Relaxed structures: F-43m ZnS(100) on P42/nmc HfO2(100)

4 cells of ZnS(100) on 3 of HfO2(100), with [010] along [001]; the film is strained by −0.4% and −4.1% in the plane and +2.8% along its normal. The learned potential PET-MAD placed the film on the substrate, for up to three pairs of terminations. DFT then relaxed up to 6 Å on each side of the interface, with the rest of the substrate held and the rest of the film rigid, and the same atoms of each slab alone.

The strained slab of F-43m ZnS(100) alone (28 S and 28 Zn atoms), relaxed in r2SCAN+rVV10:
56
Lattice="0 5.1523 0 -10.6927 0 0 0 0 30.24" pbc="T T F"
Zn -6.272 0.024 6.565
Zn -0.927 0.025 6.564
S -10.119 1.491 6.792
S -4.772 1.49 6.794
S -7.773 3.71 6.796
S -2.426 3.709 6.795
Zn -8.949 0.024 8.206
Zn -3.601 0.023 8.206
Zn -6.274 2.6 8.23
Zn -0.927 2.599 8.23
S -7.602 1.294 9.609
S -2.255 1.294 9.61
S -10.29 3.902 9.61
S -4.943 3.902 9.61
Zn -6.274 0.022 10.998
Zn -0.927 0.021 10.998
Zn -8.946 2.597 10.977
Zn -3.6 2.598 10.977
S -10.283 1.309 12.365
S -4.936 1.309 12.365
S -7.61 3.885 12.365
S -2.263 3.885 12.365
Zn -8.946 0.021 13.745
Zn -3.6 0.021 13.745
Zn -6.273 2.597 13.745
Zn -0.927 2.597 13.745
S -7.61 1.309 15.124
S -2.263 1.309 15.124
S -10.283 3.885 15.124
S -4.936 3.885 15.124
Zn -6.273 0.021 16.504
Zn -0.927 0.021 16.504
Zn -8.946 2.597 16.504
Zn -3.6 2.597 16.504
S -10.283 1.309 17.884
S -4.936 1.309 17.884
S -7.61 3.885 17.884
S -2.263 3.885 17.884
Zn -8.944 0.023 19.242
Zn -3.597 0.023 19.242
Zn -6.271 2.599 19.264
Zn -0.924 2.599 19.264
S -7.615 1.295 20.637
S -2.269 1.295 20.637
S -10.272 3.903 20.638
S -4.926 3.903 20.638
Zn -6.271 0.023 22.035
Zn -0.924 0.023 22.035
Zn -8.942 2.598 22.012
Zn -3.595 2.598 22.012
S -10.446 1.493 23.449
S -5.099 1.493 23.449
S -7.447 3.712 23.451
S -2.1 3.712 23.451
Zn -8.949 0.025 23.677
Zn -3.603 0.025 23.677

The interface (33 Hf, 66 O, 28 S and 28 Zn atoms), relaxed in r2SCAN+rVV10:
155
Lattice="0 5.1523 0 -10.6927 0 0 0 0 53.76" pbc="T T F"
O -8.911 0.911 6.782
O -5.347 0.911 6.782
O -1.782 0.911 6.782
O -8.912 3.343 6.848
O -5.348 3.343 6.848
O -1.783 3.343 6.848
Hf -7.129 2.046 7.122
Hf -3.565 2.046 7.122
Hf -0.001 2.046 7.122
Hf -8.91 4.676 8.387
Hf -5.346 4.676 8.387
Hf -1.782 4.676 8.387
O -10.692 0.693 8.634
O -7.127 0.693 8.634
O -3.563 0.693 8.634
O -7.129 3.313 8.681
O -3.565 3.313 8.681
O -0.001 3.313 8.681
O -8.912 4.135 10.447
O -5.348 4.135 10.447
O -1.784 4.135 10.447
O -8.91 1.568 10.603
O -5.346 1.568 10.603
O -1.782 1.568 10.603
Hf -10.691 2.522 10.614
Hf -7.126 2.522 10.614
Hf -3.562 2.522 10.614
Hf -8.911 0 12.287
Hf -5.346 0 12.287
Hf -1.782 0 12.287
O -7.128 1.038 12.287
O -3.564 1.038 12.287
O 0 1.038 12.287
O -7.128 3.615 12.287
O -3.564 3.615 12.287
O 0 3.615 12.287
O -8.911 1.538 14.069
O -5.346 1.538 14.069
O -1.782 1.538 14.069
Hf -7.128 2.576 14.069
Hf -3.564 2.576 14.069
Hf 0 2.576 14.069
O -8.911 4.114 14.069
O -5.346 4.114 14.069
O -1.782 4.114 14.069
Hf -8.911 0 15.851
Hf -5.346 0 15.851
Hf -1.782 0 15.851
O -7.128 1.038 15.851
O -3.564 1.038 15.851
O 0 1.038 15.851
O -7.128 3.615 15.851
O -3.564 3.615 15.851
O 0 3.615 15.851
O -8.911 1.538 17.633
O -5.346 1.538 17.633
O -1.782 1.538 17.633
Hf -7.128 2.576 17.633
Hf -3.564 2.576 17.633
Hf 0 2.576 17.633
O -8.911 4.114 17.633
O -5.346 4.114 17.633
O -1.782 4.114 17.633
Hf -8.911 0 19.415
Hf -5.346 0 19.415
Hf -1.782 0 19.415
O -7.128 1.038 19.415
O -3.564 1.038 19.415
O 0 1.038 19.415
O -7.128 3.615 19.415
O -3.564 3.615 19.415
O 0 3.615 19.415
O -8.91 1.569 21.114
O -5.354 1.569 21.105
O -1.775 1.571 21.099
Hf -10.689 2.535 21.109
Hf -7.131 2.535 21.105
Hf -3.565 2.513 21.09
O -5.364 4.139 21.241
O -1.762 4.137 21.245
O -8.914 4.137 21.261
O -3.559 0.762 22.988
O -7.117 3.364 23.03
O -3.571 3.385 22.978
O -0.007 3.357 23.045
O -7.13 0.745 23.085
O -0.007 0.74 23.071
Hf -8.911 4.728 23.31
Hf -5.348 4.727 23.279
Hf -1.784 4.731 23.278
Hf -3.565 2.103 24.513
Hf -7.12 2.106 24.606
Hf -0.011 2.09 24.609
O -5.316 3.399 24.836
O -1.838 3.412 24.836
O -5.298 0.947 24.886
O -8.93 0.959 24.915
O -1.815 0.956 24.898
O -8.888 3.401 24.856
S -6.912 1.83 27.421
S -0.159 2.653 27.398
Zn -1.796 3.203 28.731
Zn -5.293 1.28 28.771
Zn -10.326 1.158 28.9
Zn -7.47 3.33 28.903
S -3.541 2.246 29.947
S -6.216 4.792 30.175
S -0.883 4.837 30.16
S -8.897 2.24 30.377
Zn -2.264 0.963 31.495
Zn -4.827 3.516 31.502
Zn -7.522 0.912 31.624
Zn -10.273 3.57 31.619
S -0.925 2.224 32.932
S -6.171 2.254 32.933
S -3.546 4.818 32.91
S -8.897 4.814 32.98
Zn -10.232 0.951 34.319
Zn -4.885 0.951 34.319
Zn -7.558 3.527 34.319
Zn -2.212 3.527 34.319
S -8.895 2.239 35.699
S -3.549 2.239 35.699
S -6.222 4.815 35.699
S -0.875 4.815 35.699
Zn -7.558 0.951 37.079
Zn -2.212 0.951 37.079
Zn -10.232 3.527 37.079
Zn -4.885 3.527 37.079
S -6.222 2.239 38.458
S -0.875 2.239 38.458
S -8.895 4.815 38.458
S -3.549 4.815 38.458
Zn -10.232 0.951 39.838
Zn -4.885 0.951 39.838
Zn -7.558 3.527 39.838
Zn -2.212 3.527 39.838
S -8.895 2.24 41.227
S -3.549 2.24 41.227
S -6.221 4.815 41.203
S -0.875 4.815 41.203
Zn -7.538 0.938 42.593
Zn -2.192 0.938 42.593
Zn -10.249 3.541 42.594
Zn -4.903 3.541 42.594
S -6.219 2.237 43.995
S -0.873 2.237 43.995
S -8.893 4.817 43.969
S -3.547 4.817 43.969
Zn -9.924 1.253 45.297
Zn -4.578 1.253 45.297
Zn -7.859 3.223 45.289
Zn -2.512 3.223 45.289
S -8.895 2.249 46.919
S -3.549 2.249 46.919

The strained slab of F-43m ZnS(100) alone (28 S and 28 Zn atoms), relaxed in r2SCAN+rVV10:
56
Lattice="0 5.1523 0 -10.6927 0 0 0 0 33.6" pbc="T T F"
S -6.231 2.236 6.94
S -0.885 2.236 6.94
Zn -10.548 1.258 8.578
Zn -5.202 1.258 8.578
Zn -7.252 3.22 8.579
Zn -1.906 3.22 8.579
S -8.901 2.238 9.88
S -3.554 2.238 9.88
S -6.227 4.814 9.912
S -0.88 4.814 9.912
Zn -7.585 0.937 11.285
Zn -2.239 0.937 11.285
Zn -10.218 3.537 11.286
Zn -4.871 3.537 11.286
S -6.228 2.236 12.653
S -0.882 2.236 12.653
S -8.901 4.812 12.674
S -3.554 4.812 12.674
Zn -10.238 0.947 14.041
Zn -4.892 0.947 14.041
Zn -7.565 3.523 14.041
Zn -2.219 3.523 14.041
S -8.902 2.235 15.421
S -3.555 2.235 15.421
S -6.229 4.811 15.421
S -0.882 4.811 15.421
Zn -7.565 0.947 16.8
Zn -2.219 0.947 16.8
Zn -10.238 3.523 16.8
Zn -4.892 3.523 16.8
S -6.229 2.235 18.18
S -0.882 2.235 18.18
S -8.902 4.811 18.18
S -3.555 4.811 18.18
Zn -10.238 0.947 19.56
Zn -4.892 0.947 19.56
Zn -7.565 3.523 19.56
Zn -2.219 3.523 19.56
S -8.902 2.236 20.949
S -3.555 2.236 20.949
S -6.228 4.811 20.924
S -0.881 4.811 20.924
Zn -7.545 0.934 22.315
Zn -2.198 0.934 22.315
Zn -10.256 3.537 22.316
Zn -4.91 3.537 22.316
S -6.226 2.233 23.717
S -0.88 2.233 23.717
S -8.9 4.814 23.691
S -3.553 4.814 23.691
Zn -9.931 1.249 25.019
Zn -4.584 1.249 25.019
Zn -7.865 3.219 25.011
Zn -2.519 3.219 25.011
S -8.902 2.245 26.641
S -3.556 2.245 26.641
